Relaxed crystal structures

Sr2CuTaO6 (I4/m), relaxed in r2SCAN:
{"group": "I4/m", "cell": {"a": 5.302, "c": 8.864}, "sites": [["Sr", "4d", 0, 0.5, 0.25], ["Cu", "2a", 0, 0, 0], ["Ta", "2b", 0, 0, 0.5], ["O", "4e", 0, 0, 0.278], ["O", "8h", 0.1905, 0.291, 0]]}
